Relaxed surfaces of ZnZrN2 (Pna21)

Miller indices refer to the conventional cell with roughly a = 6.0 Å, b = 6.8 Å, c = 5.3 Å. A slab's termination, or an adsorbate's site, needn't be the most stable one. Unless it was free, the lattice is the bulk crystal's, which may come from another functional.

A (100) slab (16 N, 8 Zn and 8 Zr atoms), relaxed in r2SCAN:
32
Lattice="5.2469 0 0 0 6.8402 0 0 0 25.2261" pbc="T T F"
Zr 2.642 5.905 7.454
N 0.683 5.936 7.555
N 0.587 2.516 7.774
Zn 2.469 2.5 8.065
Zn 0.026 4.242 8.475
N 3.216 4.287 8.511
N 3.167 0.695 8.553
Zr 0.069 0.814 8.613
Zr 2.64 4.392 10.549
N 0.571 4.338 10.618
N 0.585 0.871 10.653
Zn 2.612 0.882 10.663
N 3.172 2.656 11.545
Zr 0.03 2.601 11.615
Zn 0.012 6.037 11.628
N 3.215 6.052 11.615
N 0.591 2.631 13.611
Zn 2.636 2.617 13.598
Zr 2.653 6.022 13.612
N 0.549 6.076 13.681
N 3.195 0.918 14.608
N 3.208 4.291 14.573
Zn 5.235 4.302 14.563
Zr 0.017 0.972 14.677
Zr 2.692 4.234 16.613
N 0.592 0.867 16.716
N 0.544 4.115 16.673
Zn 2.649 0.822 16.751
Zn 5.092 5.92 17.161
N 3.21 5.936 17.452
N 3.307 2.516 17.671
Zr 0.019 2.484 17.772

A (010) slab (16 N, 8 Zn and 8 Zr atoms), relaxed in r2SCAN:
32
Lattice="5.2469 0 0 0 6.0403 0 0 0 26.9956" pbc="T T F"
Zr 2.664 5.47 7.421
N 0.621 5.545 7.521
N 3.177 3.631 7.654
Zn 5.101 3.771 7.879
N 3.187 0.471 9.133
Zr 0.042 0.561 9.206
Zn 2.621 2.508 9.184
N 0.584 2.561 9.244
Zn 2.647 5.493 10.889
N 0.596 5.564 10.91
N 3.194 3.474 10.989
Zr 0.032 3.57 10.971
N 3.223 0.388 12.614
Zn 0.018 0.459 12.623
N 0.574 2.473 12.65
Zr 2.664 2.383 12.674
Zr 2.664 5.403 14.321
N 0.574 5.493 14.346
N 3.223 3.408 14.382
Zn 0.018 3.479 14.373
N 3.194 0.453 16.007
Zr 0.032 0.55 16.025
N 0.596 2.544 16.085
Zn 2.647 2.473 16.107
Zr 0.042 3.581 17.79
Zn 2.621 5.528 17.811
N 0.584 5.581 17.752
N 3.187 3.491 17.863
Zn 5.101 0.751 19.116
N 3.177 0.611 19.341
N 0.621 2.524 19.475
Zr 2.664 2.45 19.574

A (110) slab (24 N, 12 Zn and 12 Zr atoms), relaxed in r2SCAN with the first 16 atoms held:
48
Lattice="5.2469 0 0 0 9.1254 0 0 0 27.9201" pbc="T T F"
N 3.209 4.364 12.028
Zn 0.007 4.409 12.067
N 0.585 2.503 12.492
Zn 2.631 2.458 12.452
Zn 0.007 7.685 13.204
N 3.209 7.651 13.155
Zr 2.648 5.697 13.512
N 0.558 5.727 13.6
N 3.182 1.823 14.346
Zr 0.025 1.906 14.386
N 0.558 9.042 14.701
Zr 2.648 8.959 14.661
N 3.182 5.138 15.447
Zr 0.025 5.168 15.535
Zn 2.631 3.181 15.843
N 0.585 3.214 15.892
N 3.265 0.448 7.577
Zn 5.132 0.288 7.785
N 0.649 7.703 8.083
Zn 2.536 7.926 8.182
N 3.277 3.733 8.674
Zr 2.658 1.804 8.905
Zn 5.164 3.626 9.003
N 0.561 1.774 9.057
Zr 0.035 7.031 9.83
N 3.183 6.991 9.853
Zr 2.656 4.996 10.105
N 0.575 5.031 10.209
N 3.186 1.176 10.919
Zr 0.017 1.16 10.986
Zn 2.622 8.363 11.288
N 0.58 8.354 11.401
Zn 0.02 8.393 16.565
N 3.216 8.361 16.591
Zn 2.629 6.439 16.919
N 0.59 6.497 17.054
Zn 0.032 2.625 17.734
N 3.208 2.646 17.749
Zr 2.673 0.637 17.988
N 0.574 0.634 18.148
N 3.197 5.75 18.946
Zr 0.069 5.885 18.939
N 0.656 3.905 19.233
Zr 2.643 3.803 19.289
N 3.276 0.035 19.869
Zn 2.562 7.343 19.914
Zr 0.046 0.092 20.035
N 0.643 7.347 20.278

A (120) slab (32 N, 16 Zn and 16 Zr atoms), relaxed in r2SCAN:
64
Lattice="5.2469 0 0 0 13.8826 0 0 0 24.9874" pbc="T T F"
Zr 0.009 8.842 7.503
N 3.288 8.796 7.521
N 3.217 1.794 7.622
N 3.264 5.313 7.557
N 3.316 12.262 7.635
Zr 5.233 12.343 7.561
Zn 5.078 1.837 7.941
Zn 5.142 5.327 7.962
Zn 2.652 0.11 8.438
Zr 2.656 3.516 8.421
N 0.574 10.54 8.449
Zr 2.689 7.012 8.453
N 0.555 7.144 8.473
Zn 2.675 10.561 8.465
N 0.592 0.106 8.579
N 0.553 3.588 8.586
N 3.185 3.602 10.502
N 3.211 7.016 10.46
N 3.208 10.446 10.455
Zn 5.242 10.519 10.487
N 3.185 0.076 10.592
Zr 0.013 0.153 10.588
Zr 0.007 3.635 10.617
Zn 5.241 7.087 10.554
Zr 2.647 8.739 11.448
N 0.589 1.888 11.541
Zn 2.638 1.872 11.473
Zn 2.63 5.341 11.472
N 0.58 5.417 11.522
N 0.558 8.816 11.512
N 0.555 12.245 11.49
Zr 2.648 12.175 11.469
N 3.212 1.884 13.447
Zn 0.014 1.9 13.515
N 3.179 5.409 13.497
Zr 0.024 5.479 13.518
N 3.182 8.838 13.476
Zr 0.024 8.915 13.54
N 3.204 12.237 13.466
Zn 0.007 12.313 13.516
Zr 2.631 0.137 14.37
Zr 2.636 3.619 14.399
N 0.561 3.695 14.395
Zn 2.617 10.568 14.433
N 0.562 0.17 14.485
Zn 2.618 7.136 14.501
N 0.584 7.208 14.532
N 0.587 10.638 14.527
N 3.176 0.184 16.401
N 3.215 3.666 16.409
Zn 0.029 3.661 16.549
Zn 0.051 7.093 16.522
N 3.198 7.115 16.539
N 3.179 10.51 16.514
Zr 0.066 10.643 16.534
Zr 0.032 0.256 16.566
Zn 2.454 1.935 17.046
Zn 2.519 12.328 17.025
N 0.594 1.978 17.366
Zr 2.609 5.311 17.426
N 0.693 5.392 17.352
N 0.641 12.341 17.431
Zr 2.632 8.813 17.484
N 0.664 8.859 17.467

A (011) slab (48 N, 24 Zn and 24 Zr atoms), relaxed in r2SCAN with the first 36 atoms held:
96
Lattice="6.0403 0 0 0 17.2416 0 0 0 27.4895" pbc="T T F"
Zn 5.538 3.145 11.663
Zn 3.522 7.455 11.663
Zn 5.538 11.766 11.663
Zn 3.522 16.076 11.663
N 3.518 2.831 12.117
N 5.543 7.141 12.117
N 3.518 11.451 12.117
N 5.543 15.762 12.117
Zr 0.583 0.194 12.728
Zr 2.437 4.504 12.728
Zr 0.583 8.815 12.728
Zr 2.437 13.125 12.728
N 0.442 4.15 13.163
N 2.578 8.46 13.163
N 0.442 12.771 13.163
N 2.578 17.081 13.163
Zr 3.603 1.531 13.753
Zr 5.457 5.841 13.753
Zr 3.603 10.151 13.753
Zr 5.457 14.462 13.753
N 5.598 1.202 14.208
N 3.462 5.513 14.208
N 5.598 9.823 14.208
N 3.462 14.134 14.208
Zn 0.502 2.911 14.79
Zn 2.518 7.221 14.79
Zn 0.502 11.532 14.79
Zn 2.518 15.842 14.79
N 2.522 2.554 15.211
N 0.498 6.865 15.211
N 2.522 11.175 15.211
N 0.498 15.486 15.211
Zn 3.522 4.262 15.826
Zn 5.538 8.572 15.826
Zn 3.522 12.883 15.826
Zn 5.538 17.193 15.826
N 3.717 6.686 7.981
N 5.639 1.617 8.119
Zn 5.524 6.923 8.11
N 5.06 10.913 8.059
Zn 3.928 2.259 8.177
N 2.572 13.394 8.159
Zr 0.683 12.276 8.302
Zr 2.769 8.543 8.494
N 2.594 3.402 8.651
N 1.874 10.687 8.857
N 0.898 7.751 8.954
N 0.506 15.69 9.004
Zr 3.698 12.054 9.148
Zr 0.664 2.98 9.164
Zr 2.432 15.246 9.177
Zr 3.579 5.116 9.372
Zr 5.529 0.083 9.533
Zr 5.821 9.506 9.467
N 3.482 17.139 9.828
N 5.554 4.556 9.867
N 5.578 12.868 9.896
N 3.819 8.864 10.128
Zn 0.576 6.232 10.659
Zn 0.232 14.512 10.72
Zn 2.728 1.472 10.817
N 0.599 1.529 10.863
Zn 2.477 10.223 10.94
N 2.522 5.753 11.036
N 2.432 14.431 11.042
N 0.513 10.124 11.223
N 3.578 8.252 16.121
N 5.487 12.612 16.082
N 3.481 17.003 16.184
N 5.569 4.009 16.286
Zr 2.46 1.346 16.887
Zr 0.586 5.701 16.902
Zr 2.435 9.818 17.085
Zr 0.536 14.097 17.129
N 0.472 1.048 17.328
N 2.543 5.212 17.307
N 0.343 9.588 17.309
N 2.643 13.988 17.271
Zr 3.613 7.007 17.782
Zr 5.376 11.36 17.783
Zr 3.573 15.659 17.92
Zr 5.529 2.708 17.961
N 5.519 15.534 18.183
N 3.433 11.033 18.32
N 3.529 2.408 18.492
N 5.583 6.608 18.581
Zn 2.268 12.448 18.639
Zn 2.308 3.9 18.733
Zn 0.594 8.247 18.702
N 0.414 12.702 18.73
N 2.464 8.129 18.772
Zn 0.728 16.753 18.764
N 2.495 16.642 19.402
N 0.577 3.527 19.488
Zn 3.169 1.032 19.691
Zn 5.97 5.215 19.703

A (210) slab (32 N, 16 Zn and 16 Zr atoms), relaxed in r2SCAN with the first 24 atoms held:
64
Lattice="5.2469 0 0 0 14.9545 0 0 0 25.7362" pbc="T T F"
Zr 2.648 14.824 10.943
N 0.558 14.826 11.036
N 3.209 1.84 11.194
Zn 0.007 1.857 11.251
Zn 2.631 5.8 11.715
N 0.585 5.831 11.766
N 3.209 7.746 11.888
Zn 0.007 7.777 11.939
Zn 2.631 11.72 12.402
N 0.585 11.737 12.46
N 3.182 13.705 12.618
Zr 0.025 13.707 12.711
Zr 2.648 2.63 13.026
N 0.558 2.697 13.089
N 3.182 4.622 13.328
Zr 0.025 4.689 13.391
Zr 2.648 8.566 13.706
N 0.558 8.568 13.798
N 3.209 10.537 13.957
Zn 0.007 10.554 14.014
N 0.585 14.528 14.529
Zn 2.631 14.497 14.478
Zn 0.007 1.519 14.702
N 3.209 1.488 14.65
Zr 2.705 0.197 7.503
N 0.688 0.388 7.596
N 3.289 2.096 7.825
Zr 0.084 2.281 7.823
Zr 2.676 6.023 8.159
N 0.643 6 8.32
N 3.258 7.852 8.503
Zn 5.191 7.778 8.839
N 0.602 12.169 9.086
N 3.231 14.05 9.057
Zn 0.049 14.02 9.153
Zn 2.486 12.187 9.314
N 0.6 2.947 9.627
Zn 2.665 2.961 9.644
N 3.2 4.954 9.809
Zr 0.05 4.937 9.997
Zr 2.665 8.847 10.244
N 0.584 8.911 10.275
N 3.194 10.845 10.542
Zr 0.054 10.964 10.57
N 0.618 5.393 15.213
Zn 2.629 5.462 15.314
N 3.168 7.422 15.356
Zr 0.017 7.383 15.505
Zr 2.651 11.35 15.831
N 0.54 11.443 15.839
N 3.195 13.376 16.104
Zr 0.023 13.411 16.188
Zr 2.715 2.344 16.54
Zn 5.135 4.087 16.46
N 0.577 2.232 16.641
N 3.25 4.215 16.662
Zn 2.485 8.461 16.995
Zn 5.124 10.009 17.113
N 0.606 8.25 17.177
N 3.235 10.183 17.303
Zn 2.573 14.428 17.631
N 0.644 14.303 17.942
N 3.321 1.174 18.204
Zr 0.066 1.18 18.322

A (110) slab (48 N, 24 Zn and 24 Zr atoms), relaxed in r2SCAN:
96
Lattice="5.2469 0 0 0 18.2508 0 0 0 29.047" pbc="T T F"
N 3.196 0.493 7.628
Zn 5.057 0.279 7.854
N 0.588 16.818 8.114
Zn 2.477 17.083 8.229
N 3.281 3.861 8.713
N 3.252 12.391 8.788
Zr 2.655 1.859 8.925
N 0.549 1.847 9.088
Zn 5.169 3.683 9.075
Zr 2.697 10.552 9.081
Zn 5.192 12.436 9.117
N 0.629 10.538 9.204
Zr 0.071 7.197 9.737
N 3.301 7.203 9.7
N 3.154 15.948 9.83
Zr 0.041 16.063 9.814
Zr 2.721 5.155 10.086
N 0.565 5.28 10.12
N 0.579 13.975 10.119
Zr 2.659 13.965 10.068
N 3.185 1.148 10.894
Zr 0.021 1.133 10.978
N 3.186 10.216 11.021
Zr 0.04 10.186 11.157
Zn 2.658 8.228 11.346
N 0.582 17.43 11.34
Zn 2.627 17.444 11.275
N 0.582 8.198 11.399
N 3.211 4.416 11.982
N 3.213 13.472 12.005
Zn 5.243 4.408 12.095
Zn 0.01 13.528 12.071
Zn 2.638 2.452 12.384
N 0.58 2.514 12.461
N 0.597 11.603 12.54
Zn 2.638 11.621 12.5
N 3.213 7.605 13.159
Zn 0.008 16.844 13.168
N 3.206 16.803 13.155
Zn 0.002 7.588 13.259
Zr 2.648 5.646 13.537
Zr 2.65 14.86 13.455
N 0.558 5.679 13.639
N 0.563 14.856 13.561
N 3.183 1.831 14.333
Zr 0.03 1.898 14.367
Zr 0.022 11.04 14.429
N 3.181 10.953 14.38
Zr 2.645 8.951 14.618
N 0.558 9.037 14.667
Zr 2.654 18.093 14.68
N 0.56 18.16 14.714
N 3.181 14.312 15.408
N 3.186 5.134 15.486
Zr 0.024 14.344 15.51
Zr 0.027 5.131 15.592
Zn 2.625 12.402 15.788
Zn 2.632 3.146 15.879
N 0.583 3.188 15.892
N 0.59 12.386 15.888
Zn 0.014 8.369 16.547
N 3.221 8.387 16.507
N 3.204 17.477 16.586
Zn 0.015 17.538 16.663
N 0.59 6.518 17.042
Zn 2.633 6.463 16.976
Zn 2.62 15.582 16.952
N 0.587 15.574 17.065
N 3.205 11.792 17.648
N 3.205 2.561 17.707
Zn 0.035 11.763 17.701
Zn 0.004 2.546 17.772
Zr 2.663 9.805 17.89
N 0.563 9.775 18.026
Zr 2.644 0.607 18.069
N 0.562 0.592 18.153
N 3.203 6.016 18.928
N 3.189 14.71 18.927
Zr 0.036 6.026 18.979
Zr 0.097 14.836 18.961
Zr 2.664 3.928 19.233
N 0.531 4.043 19.217
N 0.677 12.787 19.347
Zr 2.695 12.794 19.31
N 3.252 9.453 19.843
Zn 2.568 7.555 19.93
Zr 0.074 9.439 19.966
Zn 2.546 16.308 19.972
N 3.173 18.143 19.959
Zr 0.031 18.131 20.122
N 0.629 7.6 20.259
N 0.658 16.13 20.334
Zn 5.101 2.908 20.818
N 3.212 3.173 20.933
Zn 2.434 1.46 21.193
N 0.573 1.247 21.419

A (210) slab (64 N, 32 Zn and 32 Zr atoms), relaxed in r2SCAN:
128
Lattice="5.2469 0 0 0 29.9091 0 0 0 26.4167" pbc="T T F"
N 0.714 21.526 7.624
Zr 2.714 21.558 7.578
Zr 2.689 1.136 8.135
N 0.722 1.257 8.214
N 3.309 23.342 8.176
N 3.215 3.108 8.531
Zn 0.011 23.152 8.466
N 0.583 5.328 8.743
N 3.276 7.331 8.703
Zr 0.098 3.17 8.755
Zr 2.699 5.426 8.772
Zn 5.184 7.36 8.898
N 3.177 13.484 8.861
N 3.214 20.202 9.022
N 0.562 11.524 9.095
Zn 5.06 13.283 9.1
N 0.619 18.203 9.115
Zr 0.109 20.1 9.114
Zn 2.468 11.748 9.235
Zn 2.535 18.267 9.199
N 0.62 27.767 9.297
Zn 2.511 27.745 9.513
N 3.227 29.683 9.502
Zn 0.043 29.604 9.552
Zr 2.683 24.207 9.932
N 0.595 24.268 9.981
Zn 0.012 16.681 10.225
Zr 2.655 14.669 10.319
N 3.225 16.767 10.295
N 0.584 8.238 10.547
Zr 2.693 8.35 10.519
N 0.54 14.672 10.498
N 3.202 26.187 10.503
Zr 0.065 26.282 10.503
N 3.14 10.339 10.581
Zr 0.047 10.435 10.606
N 0.448 3.308 10.721
N 3.125 5.179 10.749
Zn 2.515 3.282 10.787
Zr 5.234 5.336 10.926
N 0.589 20.976 10.977
Zn 2.636 20.973 10.965
N 3.202 22.897 11.438
Zr 2.617 0.142 11.515
Zn 0.012 22.867 11.462
N 0.546 0.147 11.607
N 3.176 2.011 12.077
N 3.187 13.546 12.117
Zr 2.646 17.57 12.096
Zn 5.222 2.006 12.188
Zr 0.032 13.54 12.213
N 0.581 17.643 12.249
N 0.559 11.536 12.321
Zn 2.617 11.54 12.311
N 3.236 7.753 12.446
Zr 0.025 19.615 12.427
N 3.182 19.583 12.387
Zn 2.617 26.748 12.52
N 0.575 26.768 12.498
Zn 0.001 7.82 12.635
N 0.636 5.87 12.738
Zn 2.645 5.871 12.725
N 3.167 28.71 12.988
Zr 0.019 28.67 13.07
Zr 2.643 23.513 13.347
N 0.543 23.473 13.429
Zn 0.022 16.402 13.691
N 3.259 16.404 13.679
Zn 2.624 14.454 13.782
N 3.198 25.414 13.919
Zn 5.241 25.435 13.897
N 0.559 2.69 14.029
Zr 2.649 2.658 13.99
N 0.612 14.521 13.971
N 3.182 10.738 14.096
Zn 5.24 10.734 14.105
N 3.205 4.631 14.167
Zr 2.656 8.734 14.203
Zn 2.599 20.268 14.229
Zr 0.022 4.704 14.321
N 0.564 8.727 14.3
N 0.552 20.263 14.339
N 3.17 22.126 14.81
Zr 5.24 22.132 14.901
N 0.578 29.286 14.979
Zn 2.635 29.316 14.955
N 3.212 1.297 15.439
Zn 0.013 1.301 15.452
Zr 2.611 16.937 15.491
Zn 5.139 18.991 15.63
N 0.501 17.095 15.668
N 3.071 18.966 15.695
Zr 2.67 11.838 15.811
N 0.517 11.935 15.836
N 3.164 7.602 15.918
Zr 0.07 13.924 15.898
N 3.208 14.036 15.87
Zr 2.688 25.9 15.914
N 0.579 25.995 15.914
N 0.601 5.507 16.122
Zr 0.031 7.605 16.097
Zn 2.636 5.592 16.191
N 3.219 27.915 16.435
Zr 0.06 27.976 16.485
N 0.603 22.499 16.915
Zn 2.667 22.579 16.864
Zn 5.134 24.438 16.904
N 3.243 24.416 17.12
Zn 5.159 4.007 17.217
Zn 5.092 10.525 17.181
Zr 2.733 2.174 17.303
N 3.243 4.071 17.302
Zn 2.437 8.991 17.317
N 3.185 10.75 17.322
N 0.591 2.071 17.395
Zn 2.56 14.913 17.519
N 0.554 8.789 17.556
Zr 0.076 16.847 17.645
N 0.652 14.943 17.714
N 3.206 16.946 17.674
Zr 2.722 19.104 17.661
N 0.592 19.165 17.886
Zn 2.635 29.031 17.951
N 3.345 21.017 18.203
N 0.686 28.841 18.24
Zr 0.065 21.138 18.282
Zr 0.09 0.715 18.838
N 3.338 0.748 18.792
